Relaxed structures: In0.5625Al0.4375As/In0.1875Ga0.8125Sb on AlAs0.25Sb0.75(110)

Each layer is strained to the substrate's lattice, and an alloy is one quasirandom cell.

Bulk In0.1875Ga0.8125Sb, strained in its (110) plane (In0.1875Ga0.8125Sb), relaxed in r2SCAN+rVV10:
{"group": "Pmm2", "cell": {"a": 8.542, "b": 8.892, "c": 12.08}, "sites": [["Ga", "1a", 0, 0, 0.4985], ["Ga", "1a", 0, 0, 0.9984], ["Ga", "1c", 0.5, 0, 0.4984], ["Ga", "1c", 0.5, 0, 0.9981], ["Ga", "1d", 0.5, 0.5, 0.9996], ["Ga", "4i", 0.2516, 0.2447, 0.2463], ["Ga", "4i", 0.2525, 0.2443, 0.7506], ["In", "1b", 0, 0.5, 0.4974], ["In", "1b", 0, 0.5, 0.9972], ["In", "1d", 0.5, 0.5, 0.4977], ["Sb", "2e", 0.2502, 0, 0.1225], ["Sb", "2e", 0.2517, 0, 0.6245], ["Sb", "2f", 0.2499, 0.5, 0.6403], ["Sb", "2f", 0.2593, 0.5, 0.1331], ["Sb", "2g", 0, 0.2381, 0.872], ["Sb", "2g", 0, 0.2397, 0.3702], ["Sb", "2h", 0.5, 0.2384, 0.3721], ["Sb", "2h", 0.5, 0.2486, 0.879]]}

A superlattice of the two layers (14 Al, 32 As, 26 Ga, 24 In and 32 Sb atoms), relaxed in r2SCAN:
128
Lattice="8.5419 0 0 0 12.08 0 0 0 34.2075" pbc="T T T"
As 2.236 4.498 0.938
As 6.402 10.446 0.934
As 2.139 10.488 0.928
In 8.519 5.905 1.003
In 4.29 12.005 0.994
In 8.521 12.007 1.012
As 6.3 4.416 1.06
Al 4.286 5.89 1.083
As 8.435 1.564 3.071
In 2.188 2.929 3.078
Al 6.357 2.934 3.08
As 4.271 7.27 3.131
As 0.005 7.474 3.097
In 2.196 8.933 3.05
In 6.352 8.926 3.093
As 4.385 1.415 3.169
As 6.301 4.37 5.122
As 2.245 10.63 5.087
As 2.235 4.482 5.228
Al 4.302 5.883 5.184
In 8.506 5.879 5.166
As 6.287 10.514 5.231
Al 4.301 12.042 5.17
In 8.505 12.039 5.16
As 4.271 1.532 7.099
In 2.186 8.943 7.128
As 0.001 1.673 7.175
Al 6.361 2.947 7.159
Al 2.182 2.96 7.163
As 4.385 7.379 7.177
As 8.432 7.575 7.169
Al 6.358 8.947 7.156
As 2.242 4.467 9.12
As 6.392 10.416 9.129
As 6.29 4.358 9.215
Al 4.3 5.885 9.178
In 8.506 5.891 9.203
As 2.135 10.527 9.221
In 4.298 12.028 9.224
In 8.5 12.042 9.193
As 8.43 1.58 11.274
In 2.182 2.957 11.302
Al 6.356 2.952 11.283
As 4.272 7.249 11.252
As 0.007 7.434 11.329
In 2.192 8.921 11.297
In 6.358 8.911 11.299
As 4.384 1.439 11.409
As 6.293 4.37 13.329
Al 4.3 5.881 13.324
As 2.243 10.647 13.302
In 8.509 12.029 13.341
In 8.507 5.871 13.432
As 6.296 10.533 13.409
Al 4.301 12.033 13.395
As 2.244 4.477 13.476
As 4.377 7.49 15.205
As 0.003 1.656 15.343
Al 6.359 2.878 15.312
Al 6.352 8.982 15.321
As 4.273 1.452 15.392
Al 2.188 2.885 15.357
As 8.44 7.651 15.371
In 2.191 9.001 15.35
Ga 4.291 0.118 17.501
In 8.513 0.138 17.487
Sb 2.136 4.405 17.536
Sb 6.402 4.358 17.526
In 4.292 6.129 17.458
In 8.517 6.135 17.506
Sb 6.313 10.52 17.52
Sb 2.219 10.604 17.642
Sb 4.276 1.557 19.758
Ga 2.153 3.106 19.827
Ga 6.39 3.104 19.842
Sb 4.276 7.66 19.809
Sb 8.54 7.679 19.833
Ga 6.396 9.197 19.814
Sb 8.539 1.618 19.856
Ga 2.149 9.186 19.861
Ga 0.001 0.098 21.983
Ga 4.272 0.106 21.961
Sb 2.151 4.623 21.995
Sb 6.393 4.63 22.003
Ga 0.002 6.146 21.975
Ga 4.27 6.152 21.956
Sb 2.14 10.677 22.028
Sb 6.403 10.677 21.996
Sb 0 1.634 24.1
Sb 4.272 7.649 24.11
Sb 0.001 7.687 24.109
Sb 4.273 1.549 24.172
Ga 2.16 3.102 24.167
Ga 6.383 3.105 24.175
Ga 2.155 9.175 24.192
Ga 6.389 9.176 24.169
In 0 0.114 26.427
Ga 4.274 0.084 26.395
Sb 2.136 4.425 26.444
In 8.54 6.149 26.421
Sb 2.219 10.555 26.448
Sb 6.326 10.552 26.433
Sb 6.409 4.418 26.463
In 4.276 6.149 26.463
Sb 4.272 1.525 28.631
Ga 2.159 3.077 28.709
Ga 6.385 3.076 28.738
Sb 0.001 7.711 28.717
Ga 2.156 9.2 28.724
Ga 6.39 9.203 28.716
Sb 0.002 1.602 28.774
Sb 4.274 7.673 28.801
Ga 4.27 0.1 30.838
Ga 0 6.147 30.822
Ga 0.003 0.107 30.92
Sb 2.146 4.628 30.858
Sb 6.398 4.625 30.898
Ga 4.272 6.154 30.939
Sb 2.141 10.656 30.926
Sb 6.403 10.664 30.919
Sb 4.272 1.624 32.976
Sb 0.002 1.662 33.034
Sb 8.54 7.616 32.995
Ga 2.158 3.169 33.073
Ga 6.387 3.165 33.126
Ga 2.155 9.126 33.099
Ga 6.39 9.121 33.081
Sb 4.277 7.551 33.168
